Relaxed structures from a DFT study of an O vacancy near the interface of amorphous Al2O3 on bixbyite In2O3(001)

They can include metastable forms and reference structures, such as a clean host or a free molecule. Learned potentials proposed many of the starting structures, and made any amorphous part.

A reaction's end (Al44H2In48O137, charge +2), relaxed in r2SCAN:
231
Lattice="10.1571 0 0 0 10.1571 0 0 0 26.5713" pbc="T T T"
O 6.518 4.054 0.099
O 1.976 4.537 0.27
O 3.887 9.472 0.331
In 2.682 7.778 0.942
In 7.886 2.708 1.106
In 0.093 4.973 1.07
In 7.609 7.766 1.135
In 0.22 9.841 1.057
In 5.294 0.579 1.238
In 2.714 2.798 1.222
In 5.354 5.441 1.246
O 9.321 1.255 2.08
O 1.203 6.453 2.13
O 6.316 9.109 2.124
O 4.212 4.042 2.215
O 4.012 6.803 2.324
O 1.727 9.18 2.401
O 3.67 1.349 2.533
O 8.749 4.15 2.468
O 6.796 6.352 2.514
O 9.08 8.674 2.456
O 6.511 1.755 2.61
O 1.381 3.645 2.671
In 7.832 0.138 3.305
In 2.661 5.261 3.295
In 0.487 7.779 3.634
In 4.926 2.692 3.745
In 9.982 2.691 3.661
In 5.52 7.776 3.65
In 2.666 0.174 3.972
In 7.8 5.243 4.04
O 1.353 1.723 4.822
O 6.446 3.702 4.812
O 9.112 6.83 4.792
O 4.011 8.746 4.75
O 6.797 9.213 4.844
O 8.747 1.286 4.855
O 3.663 4.163 4.894
O 1.74 6.374 4.873
O 9.214 4.051 5.247
O 6.323 6.462 5.228
O 1.255 9.13 5.199
O 4.1 1.358 5.269
In 0.158 0.518 6.196
In 2.688 2.732 6.197
In 7.782 2.716 6.196
In 5.222 4.925 6.211
In 0.165 5.609 6.194
In 2.678 7.803 6.191
In 7.759 7.801 6.185
In 5.233 9.987 6.18
O 6.34 1.383 7.163
O 1.273 4.08 7.193
O 4.107 6.466 7.198
O 9.192 9.143 7.167
O 6.801 4.145 7.539
O 8.745 6.391 7.545
O 3.643 9.232 7.543
O 1.716 1.31 7.576
O 9.114 1.753 7.628
O 1.352 6.853 7.644
O 6.417 8.774 7.617
O 4.021 3.693 7.663
In 7.76 0.19 8.361
In 2.689 5.28 8.401
In 0.498 2.734 8.722
In 5.575 2.724 8.724
In 4.862 7.827 8.722
In 9.965 7.819 8.726
In 7.779 5.264 9.049
In 2.675 0.196 9.083
O 6.416 6.845 9.816
O 6.798 1.295 9.923
O 4.023 1.768 9.915
O 9.127 3.698 9.851
O 1.325 8.789 9.922
O 8.728 9.252 9.924
O 1.718 4.18 9.962
O 3.625 6.422 9.983
O 6.369 4.077 10.281
O 9.209 6.475 10.319
O 4.081 9.181 10.322
O 1.252 1.405 10.355
In 7.786 2.731 11.226
In 5.242 5.621 11.207
In 7.743 7.817 11.211
In 5.212 0.555 11.261
In 2.683 2.752 11.28
In 0.152 4.928 11.259
In 2.684 7.865 11.307
In 0.109 10.038 11.275
O 4.134 4.104 12.164
O 6.274 9.131 12.209
O 9.164 1.395 12.37
O 1.24 6.47 12.389
O 6.423 1.82 12.613
O 8.743 4.165 12.594
O 6.818 6.359 12.563
O 9.073 8.804 12.641
O 1.367 3.702 12.722
O 4.01 6.933 12.745
O 1.67 9.23 12.736
O 3.614 1.371 12.809
In 7.644 0.139 13.39
In 2.724 5.307 13.413
In 4.939 2.808 13.769
In 9.959 2.81 13.823
In 5.625 7.665 13.809
In 0.366 7.784 13.788
In 7.87 5.316 14.129
In 2.476 0.33 14.218
O 3.749 4.186 14.805
O 8.895 7.037 14.86
O 6.847 8.967 14.891
H 4.052 9.191 14.966
O 0.931 1.567 15.101
O 6.662 3.572 15.051
O 8.537 1.123 15.181
O 5.661 1.255 15.175
O 9.265 4.144 15.301
O 6.108 6.131 15.256
O 2.228 6.336 15.394
O 0.998 9.223 15.367
Al 7.124 2.001 15.76
Al 7.933 8.089 15.938
Al 4.693 0.181 16.113
Al 9.925 0.368 16.095
O 3.187 1.08 16.233
Al 6.052 4.723 16.282
Al 3.082 4.801 16.316
H 1.333 8.95 16.253
O 1.531 3.874 16.414
Al 1.823 2.112 16.757
Al 10.072 4.637 16.751
O 9.103 9.083 16.881
Al 1.671 6.846 16.99
O 4.647 4.022 17.12
O 0.009 6.353 17.238
O 7.488 4.806 17.404
O 7.078 7.561 17.365
O 7.209 2.017 17.516
O 5.513 9.832 17.542
O 0.547 1.088 17.553
O 2.849 5.844 17.805
O 1.444 8.383 17.881
O 9.719 3.814 18.343
Al 9.778 8.166 18.349
Al 7.602 6.263 18.412
O 2.42 2.768 18.453
Al 7.952 3.35 18.471
Al 4.153 3.175 18.597
Al 5.832 8.227 18.573
Al 6.443 0.772 18.7
O 4.099 7.928 18.896
Al 0.728 0.717 19.307
O 4.941 1.73 19.335
Al 2.571 8.667 19.299
Al 1.082 3.579 19.395
O 6.18 6.533 19.362
Al 3.386 6.162 19.509
O 8.885 6.963 19.451
O 6.784 9.374 19.572
O 9.724 9.53 19.576
O 2.419 0.213 19.698
O 6.873 3.877 19.721
O 4.279 4.501 19.725
O 7.682 1.442 19.953
O 0.314 2.182 20.222
O 1.854 4.854 20.3
O 2.063 7.295 20.254
Al 5.948 5.295 20.619
Al 8.202 9.834 20.654
Al 3.944 0.971 20.774
Al 6.525 2.55 20.942
O 4.306 6.294 21.199
Al 8.574 6.789 21.275
O 3.114 2.43 21.52
Al 3.728 4.165 21.483
O 5.567 1.206 21.717
Al 9.333 2.274 21.652
O 7.324 5.667 21.714
Al 1.654 6.153 21.657
O 3.728 9.498 21.748
O 5.478 3.929 21.826
O 7.885 8.377 21.786
O 9.165 0.529 21.996
O 10.05 6.114 22.014
O 7.802 2.946 22.095
Al 4.003 7.729 22.218
O 0.19 3.408 22.553
O 2.55 4.655 22.721
O 2.401 7.351 22.84
O 1.476 0.971 22.927
Al 1.86 2.848 22.861
Al 6.953 4.222 23.11
Al 2.925 0.004 23.191
Al 10.156 0.062 23.399
Al 9.955 4.969 23.434
Al 6.953 8.296 23.356
Al 5.739 1.179 23.48
O 5.23 7.755 23.492
O 0.114 8.561 23.939
O 6.915 10.025 23.976
O 4.106 0.933 24.096
O 6.183 2.726 24.155
O 8.432 4.66 24.181
O 6.132 5.405 24.151
O 7.964 7.364 24.427
Al 1.763 7.703 24.539
O 1.707 3.132 24.629
O 0.879 5.868 24.556
O 2.505 9.351 24.64
O 9.499 1.065 24.762
Al 4.846 6.36 24.897
Al 2.36 4.875 25.16
O 4.142 4.59 25.328
Al 7.487 5.787 25.28
Al 7.935 0.367 25.376
O 3.147 6.808 25.426
Al 9.454 7.776 25.396
Al 0.485 2.249 25.578
Al 5.297 3.267 25.582
Al 3.237 0.475 25.744
O 6.035 6.746 26.282
O 0.891 8.075 26.308
O 8.621 9.159 26.298
O 4.235 2.008 26.42
O 1.603 1.162 26.525
O 6.947 1.196 26.505
O 9.609 3.235 26.548
O 8.803 6.348 26.541

A reaction's end (Al44H2In48O137, charge +2), relaxed in r2SCAN:
231
Lattice="10.1571 0 0 0 10.1571 0 0 0 26.5713" pbc="T T T"
O 6.515 4.061 0.096
O 1.976 4.535 0.274
O 3.89 9.482 0.334
In 2.688 7.784 0.943
In 7.886 2.712 1.1
In 0.093 4.979 1.07
In 7.61 7.77 1.134
In 0.221 9.845 1.052
In 5.3 0.584 1.234
In 2.714 2.798 1.226
In 5.355 5.445 1.247
O 9.322 1.257 2.074
O 1.208 6.454 2.126
O 6.317 9.112 2.121
O 4.214 4.043 2.216
O 4.014 6.804 2.325
O 1.728 9.182 2.397
O 3.673 1.349 2.531
O 8.749 4.148 2.465
O 6.799 6.353 2.512
O 9.082 8.676 2.455
O 6.515 1.758 2.607
O 1.383 3.646 2.674
In 7.833 0.137 3.299
In 2.665 5.26 3.29
In 0.488 7.778 3.627
In 5.523 7.773 3.645
In 4.927 2.689 3.741
In 9.983 2.686 3.654
In 2.669 0.169 3.966
In 7.798 5.237 4.035
O 4.012 8.74 4.743
O 1.353 1.716 4.815
O 6.447 3.695 4.809
O 9.114 6.821 4.78
O 6.798 9.208 4.838
O 8.748 1.28 4.85
O 3.663 4.157 4.894
O 1.742 6.368 4.864
O 9.214 4.041 5.241
O 6.322 6.454 5.223
O 1.259 9.123 5.194
O 4.103 1.352 5.264
In 0.161 0.51 6.186
In 2.689 2.722 6.191
In 7.783 2.706 6.189
In 5.224 4.914 6.208
In 0.169 5.596 6.178
In 2.682 7.793 6.18
In 7.76 7.79 6.171
In 5.234 9.977 6.17
O 9.191 9.133 7.144
O 6.339 1.372 7.16
O 1.27 4.065 7.187
O 4.108 6.452 7.191
O 6.801 4.127 7.534
O 8.745 6.373 7.527
O 3.649 9.221 7.531
O 1.719 1.301 7.568
O 9.114 1.742 7.623
O 1.357 6.831 7.622
O 6.421 8.763 7.606
O 4.021 3.676 7.665
In 7.759 0.179 8.345
In 2.686 5.263 8.39
In 0.498 2.723 8.718
In 5.573 2.703 8.722
In 4.868 7.813 8.707
In 9.97 7.803 8.691
In 7.79 5.238 9.035
In 2.679 0.184 9.07
O 6.417 6.814 9.79
O 6.797 1.271 9.925
O 4.023 1.752 9.935
O 9.126 3.677 9.858
O 1.329 8.775 9.863
O 8.73 9.232 9.889
O 1.718 4.17 9.961
O 3.624 6.401 9.971
O 1.253 1.396 10.342
O 6.371 4.045 10.274
O 9.223 6.453 10.288
O 4.091 9.162 10.305
In 7.781 2.704 11.232
In 5.236 5.584 11.175
In 7.761 7.789 11.167
In 0.101 10.018 11.23
In 5.214 0.527 11.262
In 2.675 2.737 11.283
In 0.153 4.919 11.261
In 2.674 7.847 11.274
O 4.13 4.083 12.166
O 6.296 9.1 12.181
O 9.169 1.377 12.367
O 1.226 6.47 12.396
O 6.85 6.292 12.502
O 6.409 1.781 12.635
O 8.735 4.144 12.595
O 9.065 8.779 12.596
O 1.678 9.241 12.606
O 1.362 3.687 12.725
O 4.018 6.934 12.729
O 3.596 1.339 12.87
In 7.668 0.099 13.389
In 2.72 5.311 13.409
In 5.706 7.59 13.715
In 4.926 2.797 13.783
In 9.929 2.819 13.829
In 0.357 7.815 13.804
In 2.256 0.374 14.144
In 7.881 5.303 14.135
O 3.748 4.197 14.813
O 8.824 7.06 14.834
O 6.764 8.95 14.887
O 0.899 1.633 15.129
O 6.678 3.538 15.061
O 8.55 1.048 15.186
O 5.651 1.257 15.239
O 6.088 6.096 15.216
O 9.276 4.171 15.317
O 2.252 6.374 15.349
O 0.978 9.196 15.256
H 3.741 8.625 15.701
Al 7.176 1.973 15.773
Al 7.887 8.098 15.948
H 4.449 8.475 15.929
Al 10.006 0.231 16.09
O 3.113 1.023 16.195
Al 6.038 4.707 16.266
Al 3.066 4.871 16.314
Al 4.693 0.425 16.357
O 1.543 3.913 16.422
Al 10.109 4.709 16.745
Al 1.776 2.137 16.753
Al 1.676 7.04 16.897
O 9.072 9.049 16.906
O 4.629 4.034 17.12
O 0.041 6.427 17.191
O 7.461 4.841 17.397
O 6.989 7.577 17.359
O 0.54 1.081 17.548
O 7.236 2.032 17.537
O 5.529 9.885 17.639
O 2.844 5.97 17.754
O 1.435 8.43 17.986
O 9.725 3.872 18.33
O 2.42 2.775 18.439
Al 7.577 6.298 18.405
Al 9.808 8.169 18.36
Al 7.961 3.408 18.452
Al 4.145 3.207 18.608
Al 5.832 8.246 18.65
Al 6.5 0.805 18.771
O 4.103 7.971 18.949
Al 0.729 0.719 19.297
O 4.952 1.766 19.336
Al 1.077 3.596 19.385
O 6.196 6.57 19.41
O 8.882 6.964 19.437
Al 2.563 8.693 19.357
Al 3.338 6.178 19.497
O 6.812 9.389 19.615
O 9.723 9.54 19.601
O 2.429 0.252 19.728
O 6.886 3.896 19.724
O 4.277 4.539 19.712
O 7.704 1.459 20.007
O 0.306 2.198 20.202
O 1.858 4.887 20.266
O 2.08 7.318 20.317
Al 5.948 5.315 20.634
Al 8.233 9.831 20.688
Al 3.933 0.997 20.781
Al 6.523 2.578 20.958
O 4.299 6.283 21.22
Al 8.579 6.786 21.27
O 3.113 2.466 21.514
Al 3.728 4.207 21.481
Al 9.318 2.281 21.632
O 5.557 1.227 21.718
O 7.327 5.672 21.731
Al 1.658 6.163 21.681
O 5.475 3.943 21.823
O 7.905 8.372 21.803
O 3.733 9.505 21.756
O 9.178 0.541 22.016
O 10.052 6.115 22.018
O 7.799 2.96 22.112
Al 3.999 7.732 22.22
O 0.183 3.41 22.541
O 2.526 4.676 22.705
Al 1.854 2.858 22.85
O 1.491 0.98 22.928
O 2.408 7.359 22.871
Al 6.958 4.235 23.119
Al 2.933 0.005 23.2
Al 0.015 0.074 23.41
Al 9.956 4.968 23.436
Al 6.957 8.297 23.361
Al 5.742 1.187 23.48
O 5.231 7.76 23.494
O 0.116 8.569 23.946
O 6.92 10.032 23.972
O 4.114 0.934 24.103
O 6.179 2.736 24.155
O 8.436 4.665 24.192
O 6.133 5.411 24.161
O 7.963 7.368 24.438
O 1.701 3.147 24.619
O 0.876 5.874 24.564
Al 1.763 7.716 24.555
O 2.498 9.367 24.654
O 9.508 1.071 24.773
Al 4.845 6.372 24.899
Al 2.353 4.883 25.166
O 4.133 4.599 25.314
Al 7.488 5.791 25.289
Al 7.94 0.371 25.373
O 3.149 6.822 25.446
Al 9.454 7.779 25.397
Al 0.489 2.26 25.58
Al 5.291 3.28 25.577
Al 3.241 0.487 25.748
O 6.033 6.753 26.288
O 0.889 8.081 26.314
O 8.621 9.163 26.299
O 4.237 2.019 26.421
O 1.607 1.176 26.529
O 6.95 1.2 26.501
O 9.609 3.244 26.548
O 8.804 6.351 26.547

A reaction's end (Al44H2In48O137, charge +2), relaxed in r2SCAN:
231
Lattice="10.1571 0 0 0 10.1571 0 0 0 26.5713" pbc="T T T"
O 6.505 4.062 0.095
O 1.968 4.531 0.279
O 3.884 9.486 0.333
In 2.685 7.784 0.943
In 7.881 2.714 1.099
In 0.086 4.982 1.068
In 7.605 7.77 1.134
In 0.217 9.843 1.052
In 5.298 0.583 1.233
In 2.711 2.795 1.229
In 5.351 5.446 1.248
O 9.321 1.255 2.076
O 1.208 6.45 2.129
O 6.314 9.111 2.128
O 4.214 4.041 2.219
O 4.013 6.804 2.33
O 1.728 9.181 2.401
O 3.676 1.347 2.536
O 8.752 4.144 2.469
O 6.8 6.348 2.516
O 9.081 8.672 2.458
O 6.517 1.755 2.609
O 1.387 3.641 2.682
In 7.836 0.134 3.3
In 2.668 5.255 3.292
In 0.492 7.775 3.63
In 4.933 2.686 3.743
In 9.989 2.677 3.657
In 5.53 7.766 3.651
In 2.679 0.16 3.97
In 7.805 5.23 4.039
O 1.363 1.706 4.82
O 6.459 3.682 4.817
O 9.126 6.813 4.786
O 4.024 8.732 4.753
O 6.811 9.199 4.844
O 8.758 1.268 4.858
O 3.673 4.15 4.899
O 1.751 6.361 4.869
O 9.224 4.032 5.247
O 6.335 6.445 5.23
O 1.272 9.111 5.202
O 4.12 1.341 5.27
In 0.174 0.498 6.193
In 2.704 2.71 6.192
In 7.798 2.693 6.198
In 5.239 4.9 6.212
In 0.184 5.584 6.182
In 2.696 7.78 6.187
In 7.777 7.783 6.176
In 5.253 9.969 6.178
O 6.361 1.356 7.18
O 1.287 4.052 7.192
O 4.124 6.438 7.194
O 9.211 9.121 7.164
O 6.817 4.115 7.543
O 8.763 6.365 7.533
O 3.675 9.203 7.542
O 1.744 1.283 7.572
O 9.133 1.727 7.634
O 1.373 6.817 7.634
O 6.444 8.75 7.616
O 4.04 3.657 7.671
In 7.783 0.161 8.369
In 2.705 5.243 8.395
In 0.527 2.702 8.722
In 5.593 2.685 8.733
In 4.896 7.794 8.712
In 9.989 7.788 8.706
In 7.808 5.233 9.036
In 2.722 0.173 9.073
O 9.151 3.666 9.85
O 6.444 6.812 9.815
O 4.058 1.729 9.949
O 1.367 8.759 9.871
O 8.758 9.216 9.925
O 6.821 1.247 9.955
O 1.75 4.135 9.97
O 3.655 6.38 9.964
O 1.298 1.368 10.342
O 6.398 4.037 10.275
O 9.238 6.434 10.3
O 4.136 9.144 10.327
In 7.811 2.706 11.226
In 5.257 5.564 11.181
In 7.792 7.767 11.203
In 0.177 9.988 11.25
In 5.234 0.514 11.307
In 2.703 2.695 11.305
In 0.178 4.887 11.255
In 2.706 7.825 11.268
O 4.164 4.043 12.168
O 9.251 1.388 12.325
O 1.262 6.439 12.334
O 6.329 9.097 12.29
O 6.857 6.29 12.527
O 8.783 4.104 12.61
O 9.133 8.762 12.619
O 6.46 1.789 12.652
O 1.393 3.661 12.736
O 4.041 6.894 12.701
O 1.73 9.196 12.666
O 3.643 1.303 12.895
In 7.797 0.149 13.302
In 2.739 5.28 13.378
In 4.925 2.763 13.811
In 5.669 7.566 13.75
In 0.445 7.745 13.803
In 10.013 2.762 13.866
In 7.888 5.245 14.122
In 2.478 0.165 14.278
O 3.81 4.266 14.817
O 8.867 7.002 14.778
O 6.957 8.892 14.918
O 0.982 1.468 15.098
O 6.611 3.48 15.084
H 4.031 9.232 15.125
O 5.804 1.023 15.241
O 8.604 1.021 15.164
O 6.148 6.102 15.21
O 2.151 6.362 15.249
O 9.24 4.091 15.339
H 6.473 9.687 15.26
O 1.076 8.995 15.409
Al 7.218 1.942 15.777
Al 8.053 7.96 16.014
Al 10.086 0.174 16.097
Al 4.604 0.287 16.266
O 3.243 1.301 16.266
Al 5.995 4.704 16.26
Al 3.017 4.917 16.291
O 1.516 3.912 16.357
Al 10.101 4.734 16.73
Al 1.783 2.166 16.76
Al 1.612 7.208 16.752
O 9.107 9.043 16.932
O 4.583 4.097 17.131
O 0 6.474 17.136
O 7.434 4.833 17.381
O 7.031 7.552 17.36
O 0.556 1.083 17.541
O 7.24 2.015 17.532
O 5.494 9.844 17.596
O 2.763 6.065 17.67
O 1.406 8.459 18.033
O 9.704 3.903 18.317
O 2.363 2.829 18.448
Al 7.943 3.405 18.439
Al 7.567 6.268 18.429
Al 9.808 8.17 18.422
Al 4.102 3.208 18.582
Al 5.809 8.239 18.617
Al 6.449 0.793 18.74
O 4.08 7.963 18.953
Al 0.712 0.73 19.298
O 4.923 1.775 19.325
Al 1.032 3.621 19.392
Al 3.267 6.186 19.444
O 6.173 6.575 19.398
Al 2.556 8.71 19.375
O 8.875 6.947 19.457
O 6.784 9.385 19.589
O 9.695 9.56 19.621
O 2.413 0.274 19.735
O 6.87 3.911 19.709
O 4.229 4.553 19.686
O 7.655 1.454 19.997
O 0.263 2.212 20.194
O 1.814 4.927 20.245
O 2.058 7.341 20.331
Al 5.91 5.328 20.623
Al 8.189 9.85 20.682
Al 3.909 1.013 20.777
Al 6.493 2.585 20.937
O 4.269 6.276 21.218
Al 8.553 6.793 21.286
O 3.086 2.485 21.505
Al 3.7 4.233 21.462
Al 9.291 2.289 21.636
O 5.53 1.236 21.713
O 7.293 5.681 21.727
Al 1.636 6.179 21.682
O 5.446 3.949 21.802
O 7.872 8.384 21.8
O 3.713 9.508 21.752
O 9.144 0.552 22.021
O 10.029 6.126 22.031
O 7.77 2.972 22.095
Al 3.979 7.731 22.21
O 0.161 3.412 22.543
O 2.491 4.686 22.689
Al 1.837 2.865 22.842
O 1.474 0.982 22.922
O 2.393 7.366 22.879
Al 6.936 4.246 23.104
Al 2.915 0.004 23.198
Al 10.152 0.08 23.404
Al 9.944 4.971 23.441
Al 6.933 8.306 23.362
Al 5.722 1.196 23.473
O 5.208 7.764 23.493
O 0.101 8.576 23.947
O 6.899 10.039 23.974
O 4.096 0.939 24.099
O 6.161 2.744 24.148
O 8.416 4.672 24.184
O 6.114 5.416 24.159
O 7.945 7.376 24.435
O 1.688 3.151 24.616
O 0.861 5.877 24.574
Al 1.75 7.723 24.561
O 2.483 9.374 24.658
O 9.496 1.074 24.774
Al 4.828 6.379 24.897
Al 2.337 4.884 25.171
O 4.117 4.604 25.309
Al 7.473 5.795 25.282
Al 7.927 0.373 25.371
Al 9.439 7.784 25.394
O 3.135 6.829 25.456
Al 0.48 2.261 25.578
Al 5.279 3.287 25.572
Al 3.234 0.491 25.746
O 6.021 6.755 26.288
O 0.875 8.085 26.32
O 8.607 9.166 26.3
O 4.23 2.022 26.421
O 1.6 1.18 26.531
O 6.943 1.204 26.503
O 9.601 3.248 26.547
O 8.791 6.353 26.543

A reaction's end (Al44H2In48O137, charge +2), relaxed in r2SCAN:
231
Lattice="10.1571 0 0 0 10.1571 0 0 0 26.5713" pbc="T T T"
O 6.515 4.062 0.096
O 1.976 4.535 0.274
O 3.889 9.482 0.334
In 2.686 7.784 0.943
In 7.885 2.712 1.1
In 0.092 4.979 1.07
In 7.609 7.77 1.133
In 0.22 9.845 1.052
In 5.299 0.584 1.234
In 2.712 2.798 1.226
In 5.353 5.445 1.247
O 9.321 1.257 2.074
O 1.207 6.454 2.126
O 6.316 9.112 2.121
O 4.213 4.043 2.216
O 4.013 6.804 2.325
O 1.727 9.183 2.397
O 3.672 1.349 2.531
O 8.748 4.149 2.465
O 6.798 6.353 2.512
O 9.08 8.676 2.455
O 6.513 1.758 2.607
O 1.382 3.646 2.674
In 7.832 0.137 3.299
In 2.663 5.26 3.29
In 0.486 7.778 3.627
In 5.522 7.773 3.645
In 4.925 2.689 3.741
In 9.982 2.686 3.654
In 2.667 0.169 3.966
In 7.797 5.237 4.034
O 4.011 8.74 4.743
O 8.747 1.28 4.85
O 1.352 1.716 4.815
O 6.446 3.695 4.809
O 9.113 6.821 4.78
O 6.796 9.208 4.838
O 3.662 4.157 4.894
O 1.74 6.368 4.864
O 9.212 4.041 5.241
O 6.32 6.454 5.222
O 1.258 9.123 5.193
O 4.102 1.352 5.264
In 0.159 0.51 6.186
In 2.687 2.722 6.191
In 7.782 2.706 6.189
In 5.223 4.914 6.208
In 0.167 5.596 6.178
In 2.68 7.792 6.18
In 7.758 7.79 6.171
In 5.232 9.977 6.17
O 9.189 9.133 7.144
O 6.338 1.372 7.16
O 1.269 4.064 7.187
O 4.106 6.452 7.191
O 6.799 4.126 7.534
O 8.743 6.373 7.527
O 3.647 9.221 7.531
O 1.718 1.301 7.568
O 9.112 1.742 7.623
O 1.355 6.831 7.622
O 6.419 8.762 7.606
O 4.02 3.676 7.665
In 7.758 0.178 8.345
In 2.684 5.263 8.39
In 0.496 2.723 8.717
In 5.572 2.702 8.722
In 4.866 7.813 8.707
In 9.969 7.803 8.691
In 7.788 5.237 9.035
In 2.678 0.183 9.07
O 6.415 6.813 9.79
O 6.795 1.27 9.925
O 4.022 1.752 9.935
O 9.125 3.676 9.858
O 1.327 8.775 9.863
O 8.728 9.232 9.889
O 1.717 4.17 9.961
O 3.623 6.401 9.971
O 1.251 1.396 10.342
O 6.37 4.044 10.273
O 9.221 6.453 10.288
O 4.089 9.161 10.304
In 7.779 2.704 11.232
In 5.234 5.584 11.174
In 7.759 7.788 11.167
In 0.099 10.018 11.23
In 5.212 0.526 11.262
In 2.673 2.736 11.283
In 0.151 4.918 11.261
In 2.672 7.846 11.274
O 4.128 4.082 12.166
O 6.295 9.099 12.181
O 9.168 1.377 12.367
O 1.225 6.47 12.396
O 6.849 6.292 12.502
O 6.407 1.781 12.635
O 8.734 4.144 12.595
O 9.063 8.779 12.597
O 1.676 9.241 12.605
O 1.36 3.687 12.725
O 4.016 6.933 12.729
O 3.594 1.339 12.87
In 7.666 0.099 13.389
In 2.718 5.31 13.409
In 5.705 7.59 13.715
In 4.925 2.797 13.783
In 9.927 2.818 13.829
In 0.356 7.814 13.804
In 2.254 0.375 14.143
In 7.879 5.303 14.135
O 3.746 4.196 14.813
O 8.822 7.06 14.834
O 6.762 8.95 14.887
O 0.897 1.633 15.13
O 6.676 3.538 15.061
O 8.549 1.048 15.186
O 5.65 1.257 15.238
O 6.087 6.096 15.216
O 9.275 4.17 15.317
O 2.249 6.373 15.348
O 0.977 9.197 15.256
H 3.727 8.635 15.708
Al 7.175 1.973 15.773
Al 7.885 8.098 15.947
H 4.433 8.467 15.931
Al 10.005 0.231 16.09
O 3.112 1.024 16.193
Al 6.037 4.706 16.267
Al 3.064 4.87 16.313
Al 4.692 0.425 16.355
O 1.542 3.912 16.422
Al 10.108 4.708 16.746
Al 1.775 2.137 16.753
Al 1.674 7.039 16.897
O 9.071 9.049 16.906
O 4.628 4.034 17.119
O 0.039 6.426 17.192
O 7.46 4.841 17.397
O 6.989 7.577 17.36
O 0.539 1.08 17.548
O 7.234 2.032 17.537
O 5.528 9.886 17.639
O 2.843 5.97 17.754
O 1.434 8.43 17.986
O 9.723 3.871 18.331
O 2.418 2.774 18.44
Al 7.576 6.297 18.405
Al 9.806 8.169 18.361
Al 7.96 3.407 18.452
Al 4.144 3.207 18.608
Al 5.831 8.246 18.649
Al 6.498 0.805 18.771
O 4.101 7.971 18.949
Al 0.728 0.719 19.297
O 4.95 1.766 19.336
Al 1.076 3.596 19.385
O 6.194 6.57 19.409
O 8.881 6.964 19.438
Al 2.561 8.693 19.357
Al 3.339 6.179 19.497
O 6.81 9.389 19.615
O 9.722 9.54 19.602
O 2.427 0.252 19.728
O 6.885 3.896 19.724
O 4.276 4.539 19.712
O 7.703 1.46 20.007
O 0.305 2.198 20.203
O 1.857 4.886 20.267
O 2.079 7.318 20.316
Al 5.947 5.315 20.634
Al 8.232 9.832 20.688
Al 3.932 0.997 20.781
Al 6.522 2.578 20.958
O 4.298 6.284 21.219
Al 8.578 6.787 21.27
O 3.111 2.466 21.514
Al 3.726 4.207 21.48
Al 9.318 2.281 21.633
O 5.556 1.227 21.718
O 7.326 5.672 21.731
Al 1.658 6.162 21.681
O 5.474 3.943 21.823
O 7.904 8.373 21.803
O 3.732 9.505 21.756
O 9.176 0.541 22.016
O 10.051 6.115 22.018
O 7.798 2.96 22.112
Al 3.998 7.733 22.22
O 0.182 3.411 22.541
O 2.526 4.676 22.706
O 1.49 0.98 22.928
Al 1.853 2.858 22.85
O 2.407 7.359 22.87
Al 6.957 4.235 23.12
Al 2.932 0.005 23.2
Al 0.014 0.074 23.411
Al 9.955 4.968 23.436
Al 6.957 8.297 23.361
Al 5.741 1.187 23.48
O 5.23 7.761 23.494
O 0.115 8.569 23.946
O 6.919 10.032 23.972
O 4.113 0.934 24.103
O 6.178 2.736 24.155
O 8.435 4.666 24.192
O 6.132 5.412 24.16
O 7.962 7.368 24.438
O 1.7 3.147 24.62
O 0.875 5.875 24.564
Al 1.762 7.716 24.555
O 2.498 9.367 24.654
O 9.507 1.071 24.773
Al 4.844 6.372 24.899
Al 2.352 4.883 25.166
O 4.133 4.599 25.314
Al 7.487 5.791 25.289
Al 7.939 0.371 25.373
O 3.147 6.822 25.446
Al 9.453 7.779 25.397
Al 0.488 2.26 25.58
Al 5.29 3.28 25.577
Al 3.24 0.487 25.748
O 6.032 6.753 26.288
O 0.888 8.081 26.314
O 8.62 9.163 26.299
O 4.236 2.019 26.421
O 1.607 1.176 26.529
O 6.949 1.2 26.501
O 9.608 3.244 26.548
O 8.803 6.352 26.547
